Relaxed crystal structures

ScHf3CN3 (Pm-3m), relaxed in r2SCAN:
{"group": "Pm-3m", "cell": {"a": 4.545}, "sites": [["Sc", "1a", 0, 0, 0], ["Hf", "3c", 0, 0.5, 0.5], ["C", "1b", 0.5, 0.5, 0.5], ["N", "3d", 0.5, 0, 0]]}

Hf3TiC3N (Pm-3m), relaxed in r2SCAN:
{"group": "Pm-3m", "cell": {"a": 4.544}, "sites": [["Ti", "1a", 0, 0, 0], ["Hf", "3c", 0, 0.5, 0.5], ["N", "1b", 0.5, 0.5, 0.5], ["C", "3d", 0.5, 0, 0]]}

ScHf3BN3 (Pm-3m), relaxed in r2SCAN:
{"group": "Pm-3m", "cell": {"a": 4.587}, "sites": [["Sc", "1a", 0, 0, 0], ["Hf", "3c", 0, 0.5, 0.5], ["B", "1b", 0.5, 0.5, 0.5], ["N", "3d", 0.5, 0, 0]]}

Hf3TiBN3 (Pm-3m), relaxed in r2SCAN:
{"group": "Pm-3m", "cell": {"a": 4.54}, "sites": [["Ti", "1a", 0, 0, 0], ["Hf", "3c", 0, 0.5, 0.5], ["B", "1b", 0.5, 0.5, 0.5], ["N", "3d", 0.5, 0, 0]]}
